Relaxed crystal structures

Ac3AsSe3 (R3c), relaxed in r2SCAN:
{"group": "R3c", "cell": {"a": 13.374, "c": 8.129}, "sites": [["Ac", "18b", 0.8372, 0.0381, 0.4167], ["As", "6a", 0, 0, 0.1543], ["Se", "18b", 0.885, 0.2639, 0.6154]]}

Ca9As2Se6 (P-31m), relaxed in r2SCAN:
{"group": "P-31m", "cell": {"a": 7.303, "c": 10.427}, "sites": [["Ca", "6k", 0.3685, 0, 0.1719], ["Ca", "1b", 0, 0, 0.5], ["Ca", "2d", "1/3", "2/3", 0.5], ["As", "2c", "1/3", "2/3", 0], ["Se", "6k", 0.6777, 0, 0.3358]]}

Ca9As2Se6 (Cmcm), relaxed in r2SCAN:
{"group": "Cmcm", "cell": {"a": 4.182, "b": 14, "c": 31.699}, "sites": [["Ca", "8f", 0, 0.6355, 0.028], ["Ca", "8f", 0, 0.9065, 0.0862], ["Ca", "8f", 0, 0.189, 0.139], ["Ca", "8f", 0, 0.4468, 0.1918], ["Ca", "4c", 0, 0.7084, 0.25], ["As", "8f", 0, 0.8128, 0.1733], ["Se", "4a", 0, 0, 0], ["Se", "8f", 0, 0.2729, 0.0554], ["Se", "8f", 0, 0.547, 0.1136], ["Se", "4c", 0, 0.06, 0.25]]}

Ba9As2Se6 (Cmcm), relaxed in r2SCAN:
{"group": "Cmcm", "cell": {"a": 4.681, "b": 15.657, "c": 35.524}, "sites": [["Ba", "8f", 0, 0.6357, 0.028], ["Ba", "8f", 0, 0.9081, 0.0856], ["Ba", "8f", 0, 0.1894, 0.1394], ["Ba", "8f", 0, 0.4518, 0.1926], ["Ba", "4c", 0, 0.7104, 0.25], ["As", "8f", 0, 0.8165, 0.1732], ["Se", "4a", 0, 0, 0], ["Se", "8f", 0, 0.2728, 0.0557], ["Se", "8f", 0, 0.547, 0.1134], ["Se", "4c", 0, 0.0645, 0.25]]}

Ba9As2Se6 (C2/m), relaxed in r2SCAN:
{"group": "C2/m", "cell": {"a": 15.648, "b": 4.684, "c": 35.356, "beta": 91.22}, "sites": [["Ba", "4i", 0.6368, 0, 0.0282], ["Ba", "4i", 0.6356, 0, 0.4718], ["Ba", "4i", 0.9122, 0, 0.0863], ["Ba", "4i", 0.9042, 0, 0.4154], ["Ba", "4i", 0.1964, 0, 0.1395], ["Ba", "4i", 0.1742, 0, 0.3562], ["Ba", "4i", 0.4606, 0, 0.1941], ["Ba", "4i", 0.4531, 0, 0.305], ["Ba", "4i", 0.708, 0, 0.2494], ["As", "4i", 0.8225, 0, 0.1748], ["Se", "4i", 0.8112, 0, 0.3306], ["Se", "2a", 0, 0, 0], ["Se", "2c", 0, 0, 0.5], ["Se", "4i", 0.2758, 0, 0.0558], ["Se", "4i", 0.2693, 0, 0.4427], ["Se", "4i", 0.5522, 0, 0.1141], ["Se", "4i", 0.5414, 0, 0.3875], ["As", "4i", 0.0675, 0, 0.2618]]}

Ba9As2Se6 (Pnnm), relaxed in r2SCAN:
{"group": "Pnnm", "cell": {"a": 15.637, "b": 35.401, "c": 4.68}, "sites": [["Ba", "4g", 0.6371, 0.0286, 0], ["Ba", "4g", 0.6353, 0.4725, 0], ["Ba", "4g", 0.9066, 0.0867, 0], ["Ba", "4g", 0.9098, 0.4156, 0], ["Ba", "4g", 0.1841, 0.14, 0], ["Ba", "4g", 0.1889, 0.3579, 0], ["Ba", "4g", 0.4618, 0.1948, 0], ["Ba", "4g", 0.4553, 0.3059, 0], ["Ba", "4g", 0.7086, 0.2488, 0], ["As", "4g", 0.8177, 0.1722, 0], ["Se", "4g", 0.8166, 0.3289, 0], ["Se", "2a", 0, 0, 0], ["Se", "2c", 0, 0.5, 0], ["Se", "4g", 0.2726, 0.0572, 0], ["Se", "4g", 0.2723, 0.4441, 0], ["Se", "4g", 0.5442, 0.113, 0], ["Se", "4g", 0.5508, 0.3867, 0], ["As", "4g", 0.0647, 0.2526, 0]]}

Ba10As2Se7 (P21/c), relaxed in r2SCAN:
{"group": "P2_1/c", "cell": {"a": 8.157, "b": 39.404, "c": 9.355, "beta": 106.66}, "sites": [["Ba", "2a", 0, 0, 0], ["Ba", "2c", 0, 0, 0.5], ["Ba", "4e", 0.5459, 0.0506, 0.1369], ["Ba", "4e", 0.5457, 0.0508, 0.636], ["Ba", "4e", 0.0878, 0.1031, 0.2721], ["Ba", "4e", 0.0918, 0.1015, 0.7727], ["Ba", "4e", 0.6464, 0.1521, 0.4074], ["Ba", "4e", 0.6459, 0.1524, 0.9156], ["Ba", "4e", 0.19, 0.2001, 0.052], ["Ba", "4e", 0.1889, 0.2002, 0.5429], ["Ba", "4e", 0.6892, 0.2507, 0.1722], ["As", "4e", 0.4014, 0.2503, 0.3504], ["As", "4e", 0.9044, 0.1809, 0.2262], ["Se", "4e", 0.9095, 0.1784, 0.7273], ["Se", "4e", 0.3666, 0.1268, 0.0908], ["Se", "4e", 0.3692, 0.1274, 0.5932], ["Se", "4e", 0.8184, 0.0762, 0.4555], ["Se", "4e", 0.8181, 0.0762, 0.9536], ["Se", "4e", 0.2723, 0.0257, 0.318], ["Se", "4e", 0.2728, 0.0255, 0.8182]]}

Ba9As2Se6 (Cmcm), relaxed in r2SCANh:
{"group": "Cmcm", "cell": {"a": 4.677, "b": 15.652, "c": 35.51}, "sites": [["Ba", "8f", 0, 0.6357, 0.028], ["Ba", "8f", 0, 0.908, 0.0856], ["Ba", "8f", 0, 0.1895, 0.1393], ["Ba", "8f", 0, 0.4516, 0.1925], ["Ba", "4c", 0, 0.7103, 0.25], ["As", "8f", 0, 0.8163, 0.1732], ["Se", "4a", 0, 0, 0], ["Se", "8f", 0, 0.2729, 0.0557], ["Se", "8f", 0, 0.547, 0.1134], ["Se", "4c", 0, 0.0643, 0.25]]}

Sr10As2Se7 (P21/c), relaxed in r2SCAN:
{"group": "P2_1/c", "cell": {"a": 7.704, "b": 37.171, "c": 8.848, "beta": 106.67}, "sites": [["Sr", "2a", 0, 0, 0], ["Sr", "2c", 0, 0, 0.5], ["Sr", "4e", 0.5459, 0.0505, 0.1367], ["Sr", "4e", 0.546, 0.0506, 0.6362], ["Sr", "4e", 0.0859, 0.1033, 0.2717], ["Sr", "4e", 0.0902, 0.1015, 0.7722], ["Sr", "4e", 0.6443, 0.1521, 0.4061], ["Sr", "4e", 0.643, 0.1527, 0.9157], ["Sr", "4e", 0.1865, 0.1999, 0.0514], ["Sr", "4e", 0.186, 0.2, 0.542], ["Sr", "4e", 0.6855, 0.2503, 0.1711], ["As", "4e", 0.3969, 0.2512, 0.3491], ["As", "4e", 0.9032, 0.1812, 0.2263], ["Se", "4e", 0.9059, 0.1788, 0.7262], ["Se", "4e", 0.3651, 0.1266, 0.0903], ["Se", "4e", 0.37, 0.1274, 0.5935], ["Se", "4e", 0.8181, 0.076, 0.4554], ["Se", "4e", 0.8177, 0.0761, 0.9535], ["Se", "4e", 0.2718, 0.0259, 0.318], ["Se", "4e", 0.2726, 0.0256, 0.8181]]}

Sr10As2Se7 (Pnnm), relaxed in r2SCAN:
{"group": "Pnnm", "cell": {"a": 14.764, "b": 37.166, "c": 4.429}, "sites": [["Sr", "2a", 0, 0, 0], ["Sr", "2c", 0, 0.5, 0], ["Sr", "4g", 0.2738, 0.0507, 0], ["Sr", "4g", 0.2721, 0.4496, 0], ["Sr", "4g", 0.5419, 0.1033, 0], ["Sr", "4g", 0.5457, 0.3986, 0], ["Sr", "4g", 0.8186, 0.152, 0], ["Sr", "4g", 0.8248, 0.3472, 0], ["Sr", "4g", 0.0978, 0.2008, 0], ["Sr", "4g", 0.0891, 0.301, 0], ["Sr", "4g", 0.3432, 0.2485, 0], ["As", "4g", 0.4524, 0.1801, 0], ["As", "4g", 0.699, 0.2505, 0], ["Se", "4g", 0.4524, 0.3201, 0], ["Se", "4g", 0.6365, 0.026, 0], ["Se", "4g", 0.6357, 0.4745, 0], ["Se", "4g", 0.9092, 0.0768, 0], ["Se", "4g", 0.9084, 0.4247, 0], ["Se", "4g", 0.1805, 0.127, 0], ["Se", "4g", 0.1869, 0.3731, 0]]}

Sr10As2Se7 (P-1), relaxed in r2SCAN:
{"group": "P-1", "cell": {"a": 7.705, "b": 37.198, "c": 8.848, "alpha": 90, "beta": 106.67, "gamma": 91.99}, "sites": [["Sr", "1a", 0, 0, 0], ["Sr", "1b", 0, 0, 0.5], ["Sr", "2i", 0.5497, 0.0523, 0.1374], ["Sr", "2i", 0.5535, 0.0506, 0.6384], ["Sr", "2i", 0.117, 0.1013, 0.2743], ["Sr", "2i", 0.1167, 0.1016, 0.784], ["Sr", "2i", 0.6681, 0.1491, 0.9217], ["Sr", "2i", 0.6675, 0.1492, 0.4123], ["Sr", "2i", 0.1761, 0.1994, 0.0436], ["Sr", "2i", 0.1758, 0.1988, 0.5439], ["Sr", "2i", 0.6862, 0.2493, 0.4263], ["Sr", "2i", 0.6856, 0.2492, 0.9169], ["Sr", "2i", 0.1526, 0.297, 0.7832], ["Sr", "2i", 0.1514, 0.2964, 0.2929], ["Sr", "2i", 0.6031, 0.3458, 0.6511], ["Sr", "2i", 0.608, 0.3477, 0.1517], ["Sr", "2i", 0.073, 0.3987, 0.5183], ["Sr", "2i", 0.0725, 0.3984, 0.018], ["Sr", "2i", 0.5367, 0.4492, 0.8838], ["Sr", "2i", 0.5364, 0.449, 0.3845], ["Sr", "2i", 0.0005, 0.5002, 0.2499], ["As", "2i", 0.3813, 0.1303, 0.0957], ["As", "2i", 0.8878, 0.2003, 0.2218], ["As", "2i", 0.8871, 0.1981, 0.7217], ["As", "2i", 0.4062, 0.2679, 0.602], ["Se", "2i", 0.2772, 0.0251, 0.3203], ["Se", "2i", 0.2776, 0.0248, 0.8184], ["Se", "2i", 0.8333, 0.0758, 0.9573], ["Se", "2i", 0.8381, 0.0766, 0.4606], ["Se", "2i", 0.3835, 0.1279, 0.5956], ["Se", "2i", 0.4094, 0.2704, 0.1021], ["Se", "2i", 0.8782, 0.3226, 0.4686], ["Se", "2i", 0.8828, 0.3217, 0.9718], ["Se", "2i", 0.3405, 0.3731, 0.836], ["Se", "2i", 0.3401, 0.373, 0.3341], ["Se", "2i", 0.8035, 0.4232, 0.701], ["Se", "2i", 0.8044, 0.4237, 0.201], ["Se", "2i", 0.2682, 0.4747, 0.567], ["Se", "2i", 0.2682, 0.4746, 0.0671]]}

Sr10As2Se7 (C2/m), relaxed in r2SCAN:
{"group": "C2/m", "cell": {"a": 14.767, "b": 4.435, "c": 37.334, "beta": 97.16}, "sites": [["Sr", "2a", 0, 0, 0], ["Sr", "2d", 0, 0.5, 0.5], ["Sr", "4i", 0.2854, 0, 0.0448], ["Sr", "4i", 0.5447, 0, 0.0961], ["Sr", "4i", 0.3045, 0, 0.146], ["Sr", "4i", 0.0368, 0, 0.1916], ["Sr", "4i", 0.782, 0, 0.2455], ["Sr", "4i", 0.527, 0, 0.2961], ["Sr", "4i", 0.2696, 0, 0.3468], ["Sr", "4i", 0.0131, 0, 0.398], ["Sr", "4i", 0.7566, 0, 0.449], ["As", "4i", 0.6397, 0, 0.0289], ["As", "4i", 0.9073, 0, 0.1065], ["Se", "4i", 0.6689, 0, 0.1687], ["Se", "4i", 0.4126, 0, 0.2204], ["Se", "4i", 0.1537, 0, 0.2698], ["Se", "4i", 0.898, 0, 0.3216], ["Se", "4i", 0.6416, 0, 0.3725], ["Se", "4i", 0.3848, 0, 0.4234], ["Se", "4i", 0.1283, 0, 0.4745]]}
